Relaxed structures from a DFT study of SiC (P63mc); 4H polytype, in uniaxial strain normal to (10-10)

They can include metastable forms, forms that only their symmetry keeps from distorting, and reference structures, such as a clean host or a free molecule. Many lattices were held, and may come from another functional.

The crystal (SiC), relaxed in r2SCAN with its uniaxial tensile strain held at 1.2% and no other strain:
{"group": "Cmc2_1", "cell": {"a": 3.076, "b": 5.393, "c": 10.073}, "sites": [["C", "4a", 0, 0, 0.3126], ["C", "4a", 0, 0.3316, 0.5619], ["Si", "4a", 0, 0.0008, 0.0003], ["Si", "4a", 0, 0.3324, 0.7502]]}

The crystal (SiC), relaxed in r2SCAN with its uniaxial tensile strain held at 3% and no other strain:
{"group": "Cmc2_1", "cell": {"a": 3.076, "b": 5.488, "c": 10.073}, "sites": [["C", "4a", 0, 0, 0.3125], ["C", "4a", 0, 0.3293, 0.5617], ["Si", "4a", 0, 0.0019, 0.0005], ["Si", "4a", 0, 0.3313, 0.7504]]}

The crystal (SiC), relaxed in r2SCAN with its uniaxial tensile strain held at 6% and no other strain:
{"group": "Cmc2_1", "cell": {"a": 3.076, "b": 5.648, "c": 10.073}, "sites": [["C", "4a", 0, 0.0002, 0.3123], ["C", "4a", 0, 0.3263, 0.5615], ["Si", "4a", 0, 0.0037, 0.0006], ["Si", "4a", 0, 0.3301, 0.7506]]}

The crystal (SiC), relaxed in r2SCAN with its uniaxial tensile strain held at 9% and no other strain:
{"group": "Cmc2_1", "cell": {"a": 3.076, "b": 5.808, "c": 10.073}, "sites": [["C", "4a", 0, 0.0013, 0.3121], ["C", "4a", 0, 0.3248, 0.5614], ["Si", "4a", 0, 0.0054, 0.0006], ["Si", "4a", 0, 0.3294, 0.7508]]}

The crystal (SiC), relaxed in r2SCAN with its uniaxial tensile strain held at 12% and no other strain:
{"group": "Cmc2_1", "cell": {"a": 3.076, "b": 5.968, "c": 10.073}, "sites": [["C", "4a", 0, 0.0009, 0.3123], ["C", "4a", 0, 0.3243, 0.5612], ["Si", "4a", 0, 0.0072, 0.0007], ["Si", "4a", 0, 0.3312, 0.7507]]}

The crystal (SiC), relaxed in r2SCAN with its uniaxial tensile strain held at 15% and no other strain:
{"group": "Cmc2_1", "cell": {"a": 3.076, "b": 6.128, "c": 10.073}, "sites": [["C", "4a", 0, 0.0017, 0.3125], ["C", "4a", 0, 0.3263, 0.5614], ["Si", "4a", 0, 0.0093, 0.0005], ["Si", "4a", 0, 0.3348, 0.7506]]}

The crystal (SiC), relaxed in r2SCAN with its uniaxial tensile strain held at 18% and no other strain:
{"group": "Cmc2_1", "cell": {"a": 3.076, "b": 6.288, "c": 10.073}, "sites": [["C", "4a", 0, 0.0048, 0.3132], ["C", "4a", 0, 0.3322, 0.5616], ["Si", "4a", 0, 0.012, 0.0002], ["Si", "4a", 0, 0.3404, 0.75]]}

The crystal (SiC), relaxed in r2SCAN with its uniaxial tensile strain held at 21% and no other strain:
{"group": "Cmc2_1", "cell": {"a": 3.076, "b": 6.448, "c": 10.073}, "sites": [["C", "4a", 0, 0.0068, 0.3143], ["C", "4a", 0, 0.3423, 0.5626], ["Si", "4a", 0, 0.0169, 0.999], ["Si", "4a", 0, 0.3533, 0.7491]]}

The crystal (SiC), relaxed in r2SCAN with its uniaxial tensile strain held at 19.5% and no other strain:
{"group": "Cmc2_1", "cell": {"a": 3.076, "b": 6.368, "c": 10.073}, "sites": [["C", "4a", 0, 0.0046, 0.3135], ["C", "4a", 0, 0.3354, 0.562], ["Si", "4a", 0, 0.0135, 0.9997], ["Si", "4a", 0, 0.3456, 0.7499]]}

The crystal (SiC), relaxed in r2SCAN with its uniaxial tensile strain held at 16.76% and no other strain:
{"group": "Cmc2_1", "cell": {"a": 3.076, "b": 6.222, "c": 10.073}, "sites": [["C", "4a", 0, 0.0029, 0.3128], ["C", "4a", 0, 0.3291, 0.5615], ["Si", "4a", 0, 0.0108, 0.0003], ["Si", "4a", 0, 0.3381, 0.7503]]}

The crystal (SiC), relaxed in PBEsol with its uniaxial tensile strain held at 1.2% and no other strain:
{"group": "Cmc2_1", "cell": {"a": 3.08, "b": 5.398, "c": 10.082}, "sites": [["C", "4a", 0, 0, 0.8126], ["C", "4a", 0, 0.3314, 0.5619], ["Si", "4a", 0, 0.0008, 0.0003], ["Si", "4a", 0, 0.3323, 0.7502]]}

The crystal (SiC), relaxed in PBEsol with its uniaxial tensile strain held at 3% and no other strain:
{"group": "Cmc2_1", "cell": {"a": 3.08, "b": 5.494, "c": 10.082}, "sites": [["C", "4a", 0, 0, 0.8124], ["C", "4a", 0, 0.329, 0.5617], ["Si", "4a", 0, 0.002, 0.0005], ["Si", "4a", 0, 0.3311, 0.7504]]}

The crystal (SiC), relaxed in PBEsol with its uniaxial tensile strain held at 6% and no other strain:
{"group": "Cmc2_1", "cell": {"a": 3.08, "b": 5.654, "c": 10.082}, "sites": [["C", "4a", 0, 0.0001, 0.3121], ["C", "4a", 0, 0.3257, 0.5614], ["Si", "4a", 0, 0.0038, 0.0008], ["Si", "4a", 0, 0.3296, 0.7507]]}

The crystal (SiC), relaxed in PBEsol with its uniaxial tensile strain held at 9% and no other strain:
{"group": "Cmc2_1", "cell": {"a": 3.08, "b": 5.814, "c": 10.082}, "sites": [["C", "4a", 0, 0.0001, 0.8121], ["C", "4a", 0, 0.3237, 0.5611], ["Si", "4a", 0, 0.0054, 0.001], ["Si", "4a", 0, 0.3296, 0.7508]]}

The crystal (SiC), relaxed in PBEsol with its uniaxial tensile strain held at 12% and no other strain:
{"group": "Cmc2_1", "cell": {"a": 3.08, "b": 5.974, "c": 10.082}, "sites": [["C", "4a", 0, 0.001, 0.3121], ["C", "4a", 0, 0.3236, 0.561], ["Si", "4a", 0, 0.007, 0.001], ["Si", "4a", 0, 0.3301, 0.7509]]}

The crystal (SiC), relaxed in PBEsol with its uniaxial tensile strain held at 15% and no other strain:
{"group": "Cmc2_1", "cell": {"a": 3.08, "b": 6.134, "c": 10.082}, "sites": [["C", "4a", 0, 0.0014, 0.3122], ["C", "4a", 0, 0.3244, 0.5611], ["Si", "4a", 0, 0.0089, 0.0009], ["Si", "4a", 0, 0.3328, 0.7509]]}

The crystal (SiC), relaxed in PBEsol with its uniaxial tensile strain held at 21% and no other strain:
{"group": "Cmc2_1", "cell": {"a": 3.08, "b": 6.454, "c": 10.082}, "sites": [["C", "4a", 0, 0.0057, 0.3135], ["C", "4a", 0, 0.3365, 0.5619], ["Si", "4a", 0, 0.0153, 0.9997], ["Si", "4a", 0, 0.3475, 0.7499]]}

The crystal (SiC), relaxed in PBEsol with its uniaxial tensile strain held at 19.5% and no other strain:
{"group": "Cmc2_1", "cell": {"a": 3.08, "b": 6.374, "c": 10.082}, "sites": [["C", "4a", 0, 0.0043, 0.313], ["C", "4a", 0, 0.3316, 0.5614], ["Si", "4a", 0, 0.0128, 0.0004], ["Si", "4a", 0, 0.3413, 0.7502]]}

The crystal (SiC), relaxed in PBEsol with its uniaxial tensile strain held at 18% and no other strain:
{"group": "Cmc2_1", "cell": {"a": 3.08, "b": 6.294, "c": 10.082}, "sites": [["C", "4a", 0, 0.0033, 0.3127], ["C", "4a", 0, 0.3283, 0.5613], ["Si", "4a", 0, 0.0111, 0.0006], ["Si", "4a", 0, 0.338, 0.7505]]}

The crystal (SiC), relaxed in RPBE with its uniaxial tensile strain held at 1.2% and no other strain:
{"group": "Cmc2_1", "cell": {"a": 3.107, "b": 5.447, "c": 10.173}, "sites": [["C", "4a", 0, 0.1685, 0.0619], ["C", "4a", 0, 0.5, 0.3126], ["Si", "4a", 0, 0.1676, 0.2502], ["Si", "4a", 0, 0.4992, 0.5003]]}

The crystal (SiC), relaxed in RPBE with its uniaxial tensile strain held at 3% and no other strain:
{"group": "Cmc2_1", "cell": {"a": 3.107, "b": 5.544, "c": 10.173}, "sites": [["C", "4a", 0, 0.0001, 0.8124], ["C", "4a", 0, 0.3292, 0.5617], ["Si", "4a", 0, 0.002, 0.0005], ["Si", "4a", 0, 0.3314, 0.7504]]}

The crystal (SiC), relaxed in RPBE with its uniaxial tensile strain held at 6% and no other strain:
{"group": "Cmc2_1", "cell": {"a": 3.107, "b": 5.705, "c": 10.173}, "sites": [["C", "4a", 0, 0.1737, 0.0615], ["C", "4a", 0, 0.4999, 0.8122], ["Si", "4a", 0, 0.1697, 0.2506], ["Si", "4a", 0, 0.4962, 0.5007]]}

The crystal (SiC), relaxed in RPBE with its uniaxial tensile strain held at 9% and no other strain:
{"group": "Cmc2_1", "cell": {"a": 3.107, "b": 5.867, "c": 10.173}, "sites": [["C", "4a", 0, 0.0008, 0.3121], ["C", "4a", 0, 0.325, 0.5614], ["Si", "4a", 0, 0.0053, 0.0007], ["Si", "4a", 0, 0.33, 0.7508]]}

The crystal (SiC), relaxed in RPBE with its uniaxial tensile strain held at 12% and no other strain:
{"group": "Cmc2_1", "cell": {"a": 3.107, "b": 6.028, "c": 10.173}, "sites": [["C", "4a", 0, 0.0006, 0.3122], ["C", "4a", 0, 0.3245, 0.5613], ["Si", "4a", 0, 0.0071, 0.0008], ["Si", "4a", 0, 0.3316, 0.7508]]}

The crystal (SiC), relaxed in RPBE with its uniaxial tensile strain held at 15% and no other strain:
{"group": "Cmc2_1", "cell": {"a": 3.107, "b": 6.19, "c": 10.173}, "sites": [["C", "4a", 0, 0.0009, 0.3125], ["C", "4a", 0, 0.3265, 0.5614], ["Si", "4a", 0, 0.0092, 0.0006], ["Si", "4a", 0, 0.3357, 0.7506]]}

The crystal (SiC), relaxed in RPBE with its uniaxial tensile strain held at 18% and no other strain:
{"group": "Cmc2_1", "cell": {"a": 3.107, "b": 6.351, "c": 10.173}, "sites": [["C", "4a", 0, 0.0028, 0.313], ["C", "4a", 0, 0.3313, 0.5616], ["Si", "4a", 0, 0.0117, 0.0002], ["Si", "4a", 0, 0.3415, 0.7502]]}

The crystal (SiC), relaxed in RPBE with its uniaxial tensile strain held at 21% and no other strain:
{"group": "Cmc2_1", "cell": {"a": 3.107, "b": 6.513, "c": 10.173}, "sites": [["C", "4a", 0, 0.1566, 0.0626], ["C", "4a", 0, 0.4942, 0.8143], ["Si", "4a", 0, 0.1443, 0.2491], ["Si", "4a", 0, 0.4832, 0.4989]]}

The crystal (SiC), relaxed in RPBE with its uniaxial tensile strain held at 19.5% and no other strain:
{"group": "Cmc2_1", "cell": {"a": 3.107, "b": 6.432, "c": 10.173}, "sites": [["C", "4a", 0, 0.1638, 0.0619], ["C", "4a", 0, 0.4951, 0.8135], ["Si", "4a", 0, 0.1538, 0.2498], ["Si", "4a", 0, 0.4865, 0.4998]]}

The crystal (SiC), relaxed in RPBE with its uniaxial tensile strain held at 18.75% and no other strain:
{"group": "Cmc2_1", "cell": {"a": 3.107, "b": 6.392, "c": 10.173}, "sites": [["C", "4a", 0, 0.1658, 0.0618], ["C", "4a", 0, 0.4955, 0.8133], ["Si", "4a", 0, 0.1563, 0.2499], ["Si", "4a", 0, 0.4873, 0.5]]}

The crystal (SiC), relaxed in RPBE with its uniaxial tensile strain held at 16.69% and no other strain:
{"group": "Cmc2_1", "cell": {"a": 3.107, "b": 6.281, "c": 10.173}, "sites": [["C", "4a", 0, 0.1706, 0.0615], ["C", "4a", 0, 0.4975, 0.8128], ["Si", "4a", 0, 0.1615, 0.2504], ["Si", "4a", 0, 0.4895, 0.5004]]}
